Relaxed structures from a DFT study of HNEtMe adsorbed on bare Ru(0001)

They can include metastable forms and reference structures, such as a clean host or a free molecule. Learned potentials proposed many of the starting structures, and made any amorphous part.

A slab (C3H9NRu64), relaxed in r2SCAN+rVV10 with the first 32 atoms held:
77
Lattice="10.788 0 0 -5.394 9.3427 0 0 0 27" pbc="T T F"
Ru 0 1.557 5
Ru 2.697 1.557 5
Ru 5.394 1.557 5
Ru 8.091 1.557 5
Ru -1.349 3.893 5
Ru 1.349 3.893 5
Ru 4.045 3.893 5
Ru 6.743 3.893 5
Ru -2.697 6.229 5
Ru 0 6.229 5
Ru 2.697 6.229 5
Ru 5.394 6.229 5
Ru -4.045 8.564 5
Ru -1.349 8.564 5
Ru 1.349 8.564 5
Ru 4.045 8.564 5
Ru 1.349 0.779 7.126
Ru 4.045 0.779 7.126
Ru 6.743 0.779 7.126
Ru 9.44 0.779 7.126
Ru 0 3.114 7.126
Ru 2.697 3.114 7.126
Ru 5.394 3.114 7.126
Ru 8.091 3.114 7.126
Ru -1.349 5.45 7.126
Ru 1.349 5.45 7.126
Ru 4.045 5.45 7.126
Ru 6.743 5.45 7.126
Ru -2.697 7.786 7.126
Ru 0 7.786 7.126
Ru 2.697 7.786 7.126
Ru 5.394 7.786 7.126
Ru 2.703 1.55 9.248
Ru 5.402 1.551 9.245
Ru 8.102 1.55 9.249
Ru 1.358 3.888 9.242
Ru 6.753 3.887 9.243
Ru -2.687 6.224 9.246
Ru 0.011 6.222 9.245
Ru 2.704 6.223 9.245
Ru -4.038 8.563 9.249
Ru -1.341 8.561 9.24
Ru 1.358 8.558 9.246
Ru 4.055 8.56 9.242
Ru 0.01 1.549 9.251
Ru -1.341 3.889 9.252
Ru 4.053 3.887 9.252
Ru 5.403 6.224 9.251
Ru 4.079 0.774 11.285
Ru 6.747 0.774 11.299
Ru 9.415 0.772 11.288
Ru -0.009 3.128 11.296
Ru 2.723 3.131 11.292
Ru 5.399 3.108 11.295
Ru 8.09 3.11 11.293
Ru 4.046 5.449 11.299
Ru 6.751 5.448 11.296
Ru -1.345 5.459 11.297
Ru 1.358 5.451 11.296
Ru -2.675 7.759 11.285
Ru -0.003 7.785 11.299
Ru 2.704 7.784 11.296
Ru 5.391 7.758 11.291
Ru 1.347 0.779 11.37
H -0.143 2.909 13.546
H 2.377 0.237 13.629
N 1.481 0.726 13.604
H 2.431 2.582 13.742
H 5.95 8.203 13.88
H 10.277 0.252 14.12
C 1.686 2.013 14.317
C -4.898 9.215 14.292
C 0.42 2.817 14.492
H 0.661 3.828 14.821
H -0.265 2.368 15.212
H 2.131 1.8 15.299
H -4.697 9.178 15.369

A slab (C3H9NRu64), relaxed in r2SCAN+rVV10 with the first 32 atoms held:
77
Lattice="10.788 0 0 -5.394 9.3427 0 0 0 27" pbc="T T F"
Ru 0 1.557 5
Ru 2.697 1.557 5
Ru 5.394 1.557 5
Ru 8.091 1.557 5
Ru -1.349 3.893 5
Ru 1.349 3.893 5
Ru 4.045 3.893 5
Ru 6.743 3.893 5
Ru -2.697 6.229 5
Ru 0 6.229 5
Ru 2.697 6.229 5
Ru 5.394 6.229 5
Ru -4.045 8.564 5
Ru -1.349 8.564 5
Ru 1.349 8.564 5
Ru 4.045 8.564 5
Ru 1.349 0.779 7.126
Ru 4.045 0.779 7.126
Ru 6.743 0.779 7.126
Ru 9.44 0.779 7.126
Ru 0 3.114 7.126
Ru 2.697 3.114 7.126
Ru 5.394 3.114 7.126
Ru 8.091 3.114 7.126
Ru -1.349 5.45 7.126
Ru 1.349 5.45 7.126
Ru 4.045 5.45 7.126
Ru 6.743 5.45 7.126
Ru -2.697 7.786 7.126
Ru 0 7.786 7.126
Ru 2.697 7.786 7.126
Ru 5.394 7.786 7.126
Ru 2.704 1.549 9.248
Ru 0.011 1.551 9.247
Ru 5.403 1.551 9.246
Ru 1.357 3.888 9.24
Ru 6.751 3.887 9.241
Ru -2.687 6.225 9.246
Ru 0.011 6.223 9.247
Ru 2.705 6.224 9.244
Ru -4.037 8.562 9.249
Ru -1.341 8.56 9.24
Ru 1.359 8.558 9.247
Ru 4.054 8.559 9.239
Ru 8.102 1.55 9.252
Ru -1.338 3.888 9.252
Ru 4.054 3.888 9.254
Ru 5.403 6.224 9.252
Ru 4.081 0.771 11.286
Ru 6.746 0.773 11.3
Ru 9.421 0.783 11.289
Ru -0.017 3.131 11.287
Ru 2.721 3.129 11.293
Ru 5.4 3.109 11.296
Ru 8.098 3.11 11.297
Ru 1.354 5.448 11.296
Ru 6.749 5.449 11.297
Ru -1.341 5.451 11.299
Ru 4.049 5.452 11.299
Ru -2.677 7.761 11.287
Ru -0.002 7.787 11.299
Ru 2.705 7.783 11.297
Ru 5.391 7.757 11.29
Ru 1.352 0.779 11.364
N 1.456 0.777 13.589
H 2.45 2.612 13.591
H 2.319 0.242 13.703
H 5.697 8.377 13.831
H 10.215 0.557 14.088
H 0.75 2.684 14.065
C 1.675 2.112 14.195
C 0.373 0.038 14.261
H -4.843 9.289 15.336
C 2.13 2.088 15.643
H 3.021 1.466 15.761
H 2.39 3.102 15.95
H 1.358 1.725 16.321

A slab (C3H9NRu64), relaxed in r2SCAN+rVV10 with the first 32 atoms held:
77
Lattice="10.788 0 0 -5.394 9.3427 0 0 0 27" pbc="T T F"
Ru 0 1.557 5
Ru 2.697 1.557 5
Ru 5.394 1.557 5
Ru 8.091 1.557 5
Ru -1.349 3.893 5
Ru 1.349 3.893 5
Ru 4.045 3.893 5
Ru 6.743 3.893 5
Ru -2.697 6.229 5
Ru 0 6.229 5
Ru 2.697 6.229 5
Ru 5.394 6.229 5
Ru -4.045 8.564 5
Ru -1.349 8.564 5
Ru 1.349 8.564 5
Ru 4.045 8.564 5
Ru 1.349 0.779 7.126
Ru 4.045 0.779 7.126
Ru 6.743 0.779 7.126
Ru 9.44 0.779 7.126
Ru 0 3.114 7.126
Ru 2.697 3.114 7.126
Ru 5.394 3.114 7.126
Ru 8.091 3.114 7.126
Ru -1.349 5.45 7.126
Ru 1.349 5.45 7.126
Ru 4.045 5.45 7.126
Ru 6.743 5.45 7.126
Ru -2.697 7.786 7.126
Ru 0 7.786 7.126
Ru 2.697 7.786 7.126
Ru 5.394 7.786 7.126
Ru 2.704 1.55 9.245
Ru 8.104 1.55 9.248
Ru -1.342 3.888 9.244
Ru 4.053 3.888 9.243
Ru -2.686 6.221 9.248
Ru 0.008 6.223 9.24
Ru 5.404 6.225 9.245
Ru -4.04 8.563 9.242
Ru -1.337 8.559 9.246
Ru 1.356 8.56 9.239
Ru 4.057 8.564 9.25
Ru 0.008 1.548 9.253
Ru 5.404 1.55 9.251
Ru 1.361 3.89 9.251
Ru 6.755 3.887 9.252
Ru 2.704 6.223 9.255
Ru 1.381 0.762 11.288
Ru 4.046 0.774 11.299
Ru 6.719 0.785 11.285
Ru 0.016 3.126 11.302
Ru 2.713 3.112 11.292
Ru 5.4 3.11 11.296
Ru 8.07 3.127 11.29
Ru 4.051 5.444 11.295
Ru 6.749 5.45 11.299
Ru -1.348 5.456 11.294
Ru 1.354 5.457 11.295
Ru -2.696 7.787 11.297
Ru 0.003 7.778 11.296
Ru 2.693 7.757 11.289
Ru 5.42 7.763 11.286
Ru 9.437 0.778 11.378
H -0.163 3.385 13.377
N 9.43 0.675 13.621
H 3.171 8.086 13.65
H 10.359 0.28 13.767
H 7.438 0.087 13.972
H 8.458 2.478 14.055
C 3.053 9.055 14.153
C -0.204 2.79 14.313
C 9.345 1.934 14.404
H 0.717 2.211 14.398
H -0.214 3.547 15.1
H 3.197 8.905 15.23
H 9.172 1.665 15.454

A slab (C3H9NRu64), relaxed in r2SCAN+rVV10 with the first 32 atoms held:
77
Lattice="10.788 0 0 -5.394 9.3427 0 0 0 27" pbc="T T F"
Ru 0 1.557 5
Ru 2.697 1.557 5
Ru 5.394 1.557 5
Ru 8.091 1.557 5
Ru -1.349 3.893 5
Ru 1.349 3.893 5
Ru 4.045 3.893 5
Ru 6.743 3.893 5
Ru -2.697 6.229 5
Ru 0 6.229 5
Ru 2.697 6.229 5
Ru 5.394 6.229 5
Ru -4.045 8.564 5
Ru -1.349 8.564 5
Ru 1.349 8.564 5
Ru 4.045 8.564 5
Ru 1.349 0.779 7.126
Ru 4.045 0.779 7.126
Ru 6.743 0.779 7.126
Ru 9.44 0.779 7.126
Ru 0 3.114 7.126
Ru 2.697 3.114 7.126
Ru 5.394 3.114 7.126
Ru 8.091 3.114 7.126
Ru -1.349 5.45 7.126
Ru 1.349 5.45 7.126
Ru 4.045 5.45 7.126
Ru 6.743 5.45 7.126
Ru -2.697 7.786 7.126
Ru 0 7.786 7.126
Ru 2.697 7.786 7.126
Ru 5.394 7.786 7.126
Ru 0.015 1.552 9.249
Ru -1.338 3.889 9.246
Ru 1.36 3.884 9.243
Ru 4.053 3.886 9.245
Ru 6.752 3.885 9.244
Ru -2.687 6.227 9.25
Ru 0.008 6.227 9.247
Ru 2.706 6.226 9.245
Ru 5.402 6.226 9.247
Ru -4.036 8.565 9.249
Ru -1.34 8.557 9.242
Ru 1.357 8.559 9.242
Ru 4.057 8.558 9.241
Ru 2.701 1.555 9.252
Ru 5.406 1.553 9.252
Ru 8.097 1.551 9.253
Ru 4.066 0.771 11.302
Ru 6.755 0.772 11.295
Ru 9.421 0.774 11.287
Ru 0.002 3.14 11.285
Ru 2.704 3.144 11.289
Ru 5.408 3.125 11.292
Ru 8.092 3.112 11.292
Ru 1.353 5.445 11.296
Ru 4.048 5.447 11.298
Ru -1.342 5.452 11.299
Ru 6.746 5.452 11.295
Ru -2.69 7.748 11.289
Ru 0.009 7.776 11.294
Ru 2.701 7.786 11.298
Ru 5.393 7.75 11.287
Ru 1.349 0.786 11.379
H 4.201 1.119 13.358
N 1.264 0.72 13.624
H 9.949 0.478 13.658
H -3.995 9.06 13.761
H -0.257 2.128 13.995
H 2.309 2.473 14.085
C -0.064 1.067 14.165
C 3.679 0.811 14.289
H -1.733 9.063 14.341
C 2.306 1.426 14.411
H 4.33 1.185 15.082
H -0.115 0.854 15.239
H 1.998 1.411 15.464

A slab (C3H9NRu64), relaxed in r2SCAN+rVV10 with the first 32 atoms held:
77
Lattice="10.788 0 0 -5.394 9.3427 0 0 0 27" pbc="T T F"
Ru 0 1.557 5
Ru 2.697 1.557 5
Ru 5.394 1.557 5
Ru 8.091 1.557 5
Ru -1.349 3.893 5
Ru 1.349 3.893 5
Ru 4.045 3.893 5
Ru 6.743 3.893 5
Ru -2.697 6.229 5
Ru 0 6.229 5
Ru 2.697 6.229 5
Ru 5.394 6.229 5
Ru -4.045 8.564 5
Ru -1.349 8.564 5
Ru 1.349 8.564 5
Ru 4.045 8.564 5
Ru 1.349 0.779 7.126
Ru 4.045 0.779 7.126
Ru 6.743 0.779 7.126
Ru 9.44 0.779 7.126
Ru 0 3.114 7.126
Ru 2.697 3.114 7.126
Ru 5.394 3.114 7.126
Ru 8.091 3.114 7.126
Ru -1.349 5.45 7.126
Ru 1.349 5.45 7.126
Ru 4.045 5.45 7.126
Ru 6.743 5.45 7.126
Ru -2.697 7.786 7.126
Ru 0 7.786 7.126
Ru 2.697 7.786 7.126
Ru 5.394 7.786 7.126
Ru 2.705 1.55 9.245
Ru 0.012 1.55 9.244
Ru 5.403 1.552 9.247
Ru 8.101 1.551 9.247
Ru -1.339 3.89 9.247
Ru 1.358 3.888 9.247
Ru 4.055 3.889 9.247
Ru -2.688 6.221 9.246
Ru 0.008 6.223 9.245
Ru 2.707 6.223 9.244
Ru 5.404 6.222 9.246
Ru -4.037 8.561 9.246
Ru 6.752 3.892 9.252
Ru -1.337 8.56 9.251
Ru 1.357 8.557 9.252
Ru 4.051 8.56 9.252
Ru 1.352 0.797 11.288
Ru 4.055 0.788 11.296
Ru 6.751 0.774 11.296
Ru 9.442 0.787 11.292
Ru 0.006 3.106 11.299
Ru 2.699 3.108 11.297
Ru 5.398 3.118 11.298
Ru 8.098 3.115 11.298
Ru -1.34 5.438 11.295
Ru 4.046 5.436 11.296
Ru 6.746 5.418 11.294
Ru 1.354 5.451 11.299
Ru -2.677 7.783 11.314
Ru 0.019 7.777 11.294
Ru 2.689 7.781 11.295
Ru 5.384 7.782 11.315
H 5.602 7.715 13.338
H -2.721 7.898 13.312
H 3.812 0.66 14.131
H 1.363 0.492 14.211
C -2.784 8.237 14.416
C 5.601 8.16 14.391
H -0.655 8.538 14.467
H 4.702 8.765 14.486
N -4.011 8.917 14.652
C -1.569 9.077 14.72
H -2.783 7.286 14.956
H 5.543 7.284 15.041
H 3.847 0.004 15.777

A slab (C3H9NRu64), relaxed in rev-vdW-DF2 with the first 32 atoms held:
77
Lattice="10.8452 0 0 -5.4226 9.3922 0 0 0 27.1431" pbc="T T F"
Ru 0 1.565 5.026
Ru 2.711 1.565 5.026
Ru 5.423 1.565 5.026
Ru 8.134 1.565 5.026
Ru -1.356 3.914 5.026
Ru 1.356 3.914 5.026
Ru 4.066 3.914 5.026
Ru 6.779 3.914 5.026
Ru -2.711 6.262 5.026
Ru 0 6.262 5.026
Ru 2.711 6.262 5.026
Ru 5.423 6.262 5.026
Ru -4.066 8.609 5.026
Ru -1.356 8.609 5.026
Ru 1.356 8.609 5.026
Ru 4.066 8.609 5.026
Ru 1.356 0.783 7.164
Ru 4.066 0.783 7.164
Ru 6.779 0.783 7.164
Ru 9.49 0.783 7.164
Ru 0 3.131 7.164
Ru 2.711 3.131 7.164
Ru 5.423 3.131 7.164
Ru 8.134 3.131 7.164
Ru -1.356 5.479 7.164
Ru 1.356 5.479 7.164
Ru 4.066 5.479 7.164
Ru 6.779 5.479 7.164
Ru -2.711 7.827 7.164
Ru 0 7.827 7.164
Ru 2.711 7.827 7.164
Ru 5.423 7.827 7.164
Ru 0.008 1.559 9.299
Ru 2.715 1.559 9.297
Ru 5.428 1.56 9.292
Ru 8.143 1.56 9.296
Ru -1.35 3.911 9.298
Ru 1.363 3.91 9.29
Ru 4.072 3.909 9.299
Ru 6.786 3.909 9.29
Ru -2.703 6.259 9.293
Ru 0.009 6.257 9.293
Ru 2.717 6.258 9.293
Ru 5.43 6.258 9.297
Ru -4.061 8.61 9.298
Ru -1.351 8.607 9.288
Ru 1.363 8.605 9.294
Ru 4.074 8.607 9.289
Ru 4.098 0.777 11.348
Ru 9.465 0.778 11.35
Ru -2.69 7.803 11.347
Ru 1.351 0.787 11.436
Ru 6.781 0.779 11.359
Ru -0.011 3.147 11.355
Ru 2.735 3.148 11.352
Ru 5.426 3.127 11.356
Ru 8.133 3.127 11.354
Ru -1.353 5.487 11.357
Ru 1.363 5.479 11.357
Ru 4.066 5.479 11.359
Ru 6.784 5.478 11.356
Ru -0.004 7.827 11.36
Ru 2.717 7.827 11.358
Ru 5.417 7.801 11.351
H 2.406 0.231 13.679
N 1.502 0.726 13.68
H -0.079 2.986 13.66
H 2.471 2.583 13.822
H 6.001 8.239 13.95
H 10.353 0.244 14.23
C 1.726 2.009 14.408
C -4.897 9.253 14.378
C 0.469 2.827 14.614
H 0.73 3.821 15.002
H -0.238 2.353 15.31
H 2.19 1.777 15.386
H -4.673 9.203 15.46

A slab (C3H9NRu64), relaxed in vdW-DF2 with the first 32 atoms held:
77
Lattice="11.1785 0 0 -5.5893 9.6809 0 0 0 27.9774" pbc="T T F"
Ru 0 1.613 5.181
Ru 2.795 1.613 5.181
Ru 5.589 1.613 5.181
Ru 8.384 1.613 5.181
Ru -1.398 4.034 5.181
Ru 1.398 4.034 5.181
Ru 4.191 4.034 5.181
Ru 6.987 4.034 5.181
Ru -2.795 6.455 5.181
Ru 0 6.455 5.181
Ru 2.795 6.455 5.181
Ru 5.589 6.455 5.181
Ru -4.191 8.874 5.181
Ru -1.398 8.874 5.181
Ru 1.398 8.874 5.181
Ru 4.191 8.874 5.181
Ru 1.398 0.807 7.384
Ru 4.191 0.807 7.384
Ru 6.987 0.807 7.384
Ru 9.782 0.807 7.384
Ru 0 3.227 7.384
Ru 2.795 3.227 7.384
Ru 5.589 3.227 7.384
Ru 8.384 3.227 7.384
Ru -1.398 5.647 7.384
Ru 1.398 5.647 7.384
Ru 4.191 5.647 7.384
Ru 6.987 5.647 7.384
Ru -2.795 8.068 7.384
Ru 0 8.068 7.384
Ru 2.795 8.068 7.384
Ru 5.589 8.068 7.384
Ru 0.011 1.606 9.589
Ru 2.794 1.606 9.588
Ru 5.595 1.609 9.578
Ru 8.392 1.608 9.582
Ru -1.392 4.031 9.583
Ru 1.404 4.029 9.574
Ru 4.198 4.029 9.582
Ru 6.994 4.03 9.574
Ru 0.008 6.45 9.578
Ru -2.788 6.452 9.578
Ru 2.799 6.451 9.577
Ru 5.596 6.45 9.582
Ru -4.186 8.88 9.589
Ru -1.394 8.873 9.572
Ru 1.404 8.87 9.579
Ru 4.199 8.873 9.573
Ru 4.226 0.802 11.694
Ru 6.988 0.802 11.706
Ru 9.754 0.804 11.696
Ru -0.014 3.247 11.697
Ru 2.82 3.25 11.696
Ru 5.591 3.224 11.702
Ru 8.386 3.224 11.701
Ru 1.403 5.644 11.703
Ru 4.19 5.647 11.704
Ru 6.991 5.647 11.702
Ru -1.393 5.654 11.704
Ru -2.772 8.04 11.693
Ru 5.58 8.037 11.694
Ru -0.005 8.069 11.706
Ru 2.802 8.068 11.704
Ru 1.389 0.813 11.811
H 2.44 0.212 14.17
N 1.55 0.714 14.187
H 0.048 3.072 14.271
H 2.554 2.553 14.398
H 6.193 8.515 14.443
H 10.738 0.223 14.773
C -5.022 9.508 14.89
C 1.811 1.986 14.965
C 0.563 2.836 15.209
H 0.856 3.782 15.668
H 2.265 1.711 15.926
H -0.153 2.343 15.87
H -4.782 9.431 15.958
